Relaxed structures: Im-3m W(110) on P6/mmm La10Si8O3(10-10)

15 cells of W(110) on 2 of La10Si8O3(10-10), with [001] along [0001]; the film is strained by −1.6% and −2.0% in the plane and +1.5% along its normal. The learned potential PET-MAD placed the film on the substrate, for up to three pairs of terminations. DFT then relaxed up to 6 Å on each side of the interface, with the rest of the substrate held and the rest of the film rigid, and the same atoms of each slab alone.

The interface (La40O12Si32W90), relaxed in r2SCAN+rVV10:
174
Lattice="-9.3251 0 0 -4.6626 -10.943 0 0 0 44.8" pbc="T T F"
La -6.994 -5.47 7.019
La -2.331 -5.47 7.019
Si -11.659 -8.663 7.138
Si -6.997 -8.663 7.138
Si -6.995 -2.291 7.132
Si -2.332 -2.291 7.132
La -4.663 0 7.245
La -0.001 0 7.245
O -9.331 -5.475 7.596
O -4.669 -5.475 7.596
La -9.323 -7.464 9.067
La -4.661 -7.464 9.067
La -9.326 -3.477 9.073
La -4.663 -3.477 9.073
Si -11.656 -9.761 9.194
Si -6.993 -9.761 9.194
Si -6.995 -1.194 9.188
Si -2.333 -1.194 9.188
Si -6.999 -5.472 10.27
Si -2.336 -5.472 10.27
La -4.664 -0.001 11.123
La -0.001 -0.001 11.123
La -11.656 -8.207 11.88
O -9.325 -8.207 11.88
La -6.994 -8.207 11.88
O -4.663 -8.207 11.88
O -9.325 -2.736 11.88
La -6.994 -2.736 11.88
O -4.663 -2.736 11.88
La -2.331 -2.736 11.88
La -9.325 -5.471 12.636
La -4.663 -5.471 12.636
Si -6.994 0 13.459
Si -2.331 0 13.459
La -9.325 -8.92 14.627
La -4.663 -8.92 14.627
Si -11.656 -6.662 14.556
Si -6.994 -6.662 14.556
Si -6.994 -4.281 14.556
Si -2.331 -4.281 14.556
La -9.325 -2.023 14.627
La -4.663 -2.023 14.627
Si -11.656 -7.852 16.618
Si -6.994 -7.852 16.618
La -9.325 -5.471 16.618
La -4.663 -5.471 16.618
Si -6.994 -3.091 16.618
Si -2.331 -3.091 16.618
La -6.994 0 16.618
O -4.663 0 16.618
La -2.331 0 16.618
O 0 0 16.618
La -9.325 -8.92 18.609
La -4.663 -8.92 18.609
La -9.325 -2.023 18.609
La -4.663 -2.023 18.609
Si -11.656 -6.662 18.68
Si -6.994 -6.662 18.68
Si -6.994 -4.281 18.68
Si -2.331 -4.281 18.68
Si -6.993 -0.009 19.591
Si -2.33 -0.018 19.748
La -9.322 -5.486 20.567
La -4.666 -5.485 20.566
O -9.365 -7.988 21.211
O -4.619 -7.989 21.199
O -9.283 -2.981 21.268
O -4.71 -2.981 21.258
La -11.655 -8.568 21.365
La -6.99 -8.374 21.388
La -2.336 -2.606 21.392
La -6.996 -2.388 21.37
Si -6.989 -5.619 22.77
Si -2.334 -5.384 22.75
La -4.231 -0.033 23.531
La -0.431 -0.034 23.525
La -9.505 -7.301 23.88
La -4.472 -7.309 23.888
La -9.149 -3.701 23.873
La -4.846 -3.692 23.884
Si -11.652 -9.773 24.388
Si -7.003 -1.219 24.392
Si -6.991 -8.922 24.647
Si -2.331 -2.075 24.655
W -6.988 -6.636 26.442
W -2.333 -4.35 26.451
W -8.488 -0.019 26.496
W -5.497 -0.022 26.496
W -2.329 -0.022 26.484
W -8.574 -8.792 26.628
W -5.415 -8.79 26.636
W -10.07 -2.193 26.628
W -3.91 -2.195 26.637
W -11.657 -8.684 26.651
W -10.119 -6.55 26.721
W -3.865 -6.545 26.72
W -8.529 -4.434 26.722
W -5.455 -4.439 26.721
W -6.989 -2.3 26.653
W -6.994 -8.783 28.823
W -2.327 -2.202 28.825
W -6.992 -0.021 28.812
W -3.888 -0.02 28.843
W -0.77 -0.022 28.843
W -10.106 -8.797 28.882
W -3.878 -8.794 28.884
W -11.654 -6.564 28.88
W -8.533 -6.605 28.873
W -5.451 -6.604 28.873
W -10.113 -4.38 28.872
W -6.992 -4.422 28.879
W -3.87 -4.382 28.873
W -8.54 -2.187 28.882
W -5.442 -2.191 28.885
W -11.655 -8.777 31.125
W -8.544 -8.779 31.136
W -5.44 -8.779 31.138
W -10.098 -6.586 31.142
W -6.992 -6.598 31.135
W -3.884 -6.586 31.142
W -8.548 -4.398 31.142
W -5.436 -4.399 31.143
W -2.329 -4.387 31.136
W -10.102 -2.206 31.136
W -6.991 -2.208 31.125
W -3.88 -2.206 31.138
W -8.548 -0.022 31.136
W -5.435 -0.02 31.136
W -2.329 -0.02 31.11
W -10.099 -8.775 33.4
W -6.991 -8.775 33.4
W -3.882 -8.775 33.4
W -11.653 -6.587 33.4
W -8.545 -6.587 33.4
W -5.436 -6.587 33.4
W -10.099 -4.398 33.4
W -6.991 -4.398 33.4
W -3.882 -4.398 33.4
W -8.545 -2.209 33.4
W -5.436 -2.209 33.4
W -2.328 -2.209 33.4
W -6.991 -0.021 33.4
W -3.882 -0.021 33.4
W -0.774 -0.021 33.4
W -11.65 -8.777 35.657
W -8.542 -8.777 35.657
W -5.433 -8.777 35.657
W -10.096 -6.589 35.657
W -6.988 -6.589 35.657
W -3.879 -6.589 35.657
W -8.542 -4.4 35.657
W -5.433 -4.4 35.657
W -2.325 -4.4 35.657
W -10.096 -2.212 35.657
W -6.988 -2.212 35.657
W -3.879 -2.212 35.657
W -8.542 -0.023 35.657
W -5.433 -0.023 35.657
W -2.325 -0.023 35.657
W -10.09 -8.779 37.845
W -6.981 -8.779 37.845
W -3.873 -8.779 37.845
W -11.644 -6.59 37.845
W -8.535 -6.59 37.845
W -5.427 -6.59 37.845
W -10.09 -4.402 37.845
W -6.981 -4.402 37.845
W -3.873 -4.402 37.845
W -8.535 -2.213 37.845
W -5.427 -2.213 37.845
W -2.319 -2.213 37.845
W -6.981 -0.025 37.845
W -3.873 -0.025 37.845
W -0.764 -0.025 37.845

The strained slab of Im-3m W(110) alone (W90), relaxed in r2SCAN+rVV10:
90
Lattice="-9.3251 0 0 -4.6626 -10.943 0 0 0 25.6" pbc="T T F"
W -11.644 -8.783 7.191
W -8.535 -8.783 7.191
W -5.427 -8.783 7.191
W -10.09 -6.594 7.191
W -6.981 -6.594 7.191
W -3.873 -6.594 7.191
W -8.536 -4.406 7.191
W -5.427 -4.406 7.191
W -2.319 -4.406 7.191
W -10.09 -2.217 7.191
W -6.981 -2.217 7.191
W -3.873 -2.217 7.191
W -8.536 -0.029 7.191
W -5.427 -0.028 7.191
W -2.319 -0.029 7.191
W -10.093 -8.783 9.392
W -6.985 -8.783 9.392
W -3.876 -8.783 9.392
W -11.647 -6.594 9.392
W -8.539 -6.594 9.392
W -5.431 -6.594 9.392
W -10.093 -4.405 9.392
W -6.985 -4.405 9.392
W -3.876 -4.405 9.392
W -8.539 -2.217 9.392
W -5.431 -2.217 9.392
W -2.322 -2.217 9.392
W -6.985 -0.028 9.392
W -3.876 -0.028 9.392
W -0.768 -0.028 9.392
W -11.648 -8.782 11.669
W -8.54 -8.782 11.669
W -5.432 -8.782 11.669
W -10.094 -6.593 11.669
W -6.986 -6.593 11.669
W -3.877 -6.594 11.669
W -8.54 -4.405 11.669
W -5.432 -4.405 11.669
W -2.323 -4.405 11.669
W -10.094 -2.216 11.669
W -6.986 -2.216 11.669
W -3.877 -2.216 11.669
W -8.54 -0.028 11.669
W -5.432 -0.028 11.669
W -2.323 -0.028 11.669
W -10.095 -8.782 13.935
W -6.986 -8.782 13.935
W -3.878 -8.782 13.935
W -11.649 -6.593 13.935
W -8.54 -6.593 13.935
W -5.432 -6.593 13.935
W -10.095 -4.404 13.935
W -6.986 -4.404 13.935
W -3.878 -4.404 13.935
W -8.54 -2.216 13.935
W -5.432 -2.216 13.935
W -2.324 -2.216 13.935
W -6.986 -0.027 13.935
W -3.878 -0.027 13.935
W -0.77 -0.027 13.935
W -11.646 -8.784 16.192
W -8.537 -8.784 16.192
W -5.429 -8.784 16.192
W -10.092 -6.595 16.192
W -6.983 -6.595 16.192
W -3.875 -6.595 16.192
W -8.537 -4.406 16.192
W -5.429 -4.406 16.192
W -2.321 -4.406 16.192
W -10.092 -2.218 16.192
W -6.983 -2.218 16.192
W -3.875 -2.218 16.192
W -8.537 -0.029 16.192
W -5.429 -0.029 16.192
W -2.321 -0.029 16.192
W -10.085 -8.785 18.38
W -6.977 -8.785 18.38
W -3.868 -8.785 18.38
W -11.639 -6.597 18.38
W -8.531 -6.597 18.38
W -5.423 -6.597 18.38
W -10.085 -4.408 18.38
W -6.977 -4.408 18.38
W -3.868 -4.408 18.38
W -8.531 -2.22 18.38
W -5.423 -2.22 18.38
W -2.314 -2.22 18.38
W -6.977 -0.031 18.38
W -3.868 -0.031 18.38
W -0.76 -0.031 18.38

The interface (La40O12Si32W90), relaxed in r2SCAN+rVV10:
174
Lattice="-9.3251 0 0 -4.6626 -10.943 0 0 0 44.8" pbc="T T F"
Si -6.998 -1.203 7.133
Si -2.336 -1.203 7.133
Si -11.664 -9.769 7.151
Si -7.001 -9.769 7.151
La -9.328 -7.54 7.202
La -4.665 -7.54 7.202
La -9.319 -3.412 7.189
La -4.656 -3.412 7.189
Si -7.005 -5.483 8.043
Si -2.343 -5.483 8.043
La -4.666 -0.01 8.825
La -0.004 -0.01 8.825
O -9.329 -7.974 9.543
O -4.667 -7.974 9.543
O -9.325 -2.968 9.529
O -4.663 -2.968 9.529
La -11.663 -8.268 9.825
La -7.001 -8.268 9.825
La -6.996 -2.682 9.82
La -2.333 -2.682 9.82
La -9.327 -5.472 10.502
La -4.664 -5.472 10.502
Si -7.002 -0.004 11.376
Si -2.339 -0.004 11.376
La -9.325 -8.92 12.539
La -4.663 -8.92 12.539
Si -11.656 -6.662 12.468
Si -6.994 -6.662 12.468
Si -6.994 -4.281 12.468
Si -2.331 -4.281 12.468
La -9.325 -2.023 12.539
La -4.663 -2.023 12.539
Si -11.656 -7.852 14.53
Si -6.994 -7.852 14.53
La -9.325 -5.471 14.53
La -4.663 -5.471 14.53
Si -6.994 -3.091 14.53
Si -2.331 -3.091 14.53
La -6.994 0 14.53
O -4.663 0 14.53
La -2.331 0 14.53
O 0 0 14.53
La -9.325 -8.92 16.521
La -4.663 -8.92 16.521
La -9.325 -2.023 16.521
La -4.663 -2.023 16.521
Si -11.656 -6.662 16.592
Si -6.994 -6.662 16.592
Si -6.994 -4.281 16.592
Si -2.331 -4.281 16.592
Si -6.994 0 17.689
Si -2.331 0 17.689
La -9.325 -5.471 18.512
La -4.663 -5.471 18.512
La -11.656 -8.207 19.268
O -9.325 -8.207 19.268
La -6.994 -8.207 19.268
O -4.663 -8.207 19.268
O -9.325 -2.736 19.268
La -6.994 -2.736 19.268
O -4.663 -2.736 19.268
La -2.331 -2.736 19.268
La -4.669 -10.911 20.063
La -4.657 -0.027 20.063
Si -6.933 -5.471 20.693
Si -2.394 -5.469 20.694
La -9.329 -7.481 21.907
La -9.324 -3.452 21.906
Si -11.627 -9.72 22.039
Si -7.032 -9.726 22.037
Si -7.027 -1.214 22.04
Si -2.297 -1.208 22.037
La -4.662 -7.418 22.142
La -4.665 -3.516 22.138
O -9.326 -5.466 22.966
O -4.665 -5.465 23.315
La -4.659 -10.862 23.849
La -11.524 -5.466 23.892
La -7.13 -5.462 23.892
La -4.67 -0.069 23.851
Si -11.306 -8.53 24.256
Si -7.362 -8.533 24.27
Si -7.354 -2.397 24.258
Si -1.971 -2.394 24.268
W -9.335 -7.698 26.235
W -9.328 -3.223 26.233
W -12.468 -7.659 26.423
W -6.196 -7.655 26.425
W -6.194 -3.262 26.424
W -3.142 -3.265 26.424
W -10.918 -9.853 26.473
W -7.75 -9.856 26.479
W -4.668 -5.461 26.47
W -7.745 -1.068 26.473
W -1.588 -1.064 26.478
W -4.667 -9.857 26.614
W -10.849 -5.46 26.582
W -7.815 -5.461 26.582
W -4.671 -1.064 26.616
W -12.433 -9.832 28.738
W -9.331 -9.814 28.734
W -6.228 -9.829 28.74
W -10.881 -7.661 28.698
W -7.786 -7.66 28.696
W -4.672 -7.636 28.738
W -9.332 -5.46 28.702
W -6.205 -5.459 28.705
W -3.134 -5.461 28.705
W -7.783 -3.259 28.698
W -4.667 -3.284 28.738
W -1.553 -3.26 28.696
W -9.334 -1.106 28.733
W -6.231 -1.088 28.738
W -3.111 -1.091 28.741
W -10.882 -9.835 30.996
W -7.779 -9.835 30.997
W -4.668 -9.835 30.999
W -12.436 -7.645 30.986
W -9.332 -7.638 30.983
W -6.226 -7.644 30.988
W -10.888 -5.459 30.985
W -7.776 -5.46 30.985
W -4.67 -5.46 30.993
W -9.333 -3.281 30.983
W -6.229 -3.274 30.987
W -3.113 -3.275 30.988
W -7.783 -1.085 30.996
W -4.671 -1.085 30.999
W -1.561 -1.084 30.996
W -12.44 -9.837 33.256
W -9.332 -9.837 33.256
W -6.223 -9.837 33.256
W -10.886 -7.648 33.256
W -7.778 -7.648 33.256
W -4.669 -7.648 33.256
W -9.332 -5.46 33.256
W -6.223 -5.46 33.256
W -3.115 -5.46 33.256
W -7.778 -3.271 33.256
W -4.669 -3.271 33.256
W -1.561 -3.271 33.256
W -9.332 -1.083 33.256
W -6.223 -1.083 33.256
W -3.115 -1.083 33.256
W -10.883 -9.839 35.512
W -7.775 -9.839 35.512
W -4.666 -9.839 35.512
W -12.437 -7.65 35.512
W -9.329 -7.65 35.512
W -6.22 -7.65 35.512
W -10.883 -5.462 35.512
W -7.775 -5.462 35.512
W -4.666 -5.462 35.512
W -9.329 -3.273 35.512
W -6.22 -3.273 35.512
W -3.112 -3.273 35.512
W -7.775 -1.085 35.512
W -4.666 -1.085 35.512
W -1.558 -1.085 35.512
W -12.431 -9.841 37.7
W -9.322 -9.841 37.7
W -6.214 -9.841 37.7
W -10.877 -7.652 37.7
W -7.768 -7.652 37.7
W -4.66 -7.652 37.7
W -9.322 -5.463 37.7
W -6.214 -5.463 37.7
W -3.106 -5.463 37.7
W -7.768 -3.275 37.7
W -4.66 -3.275 37.7
W -1.551 -3.275 37.7
W -9.322 -1.086 37.7
W -6.214 -1.086 37.7
W -3.106 -1.086 37.7
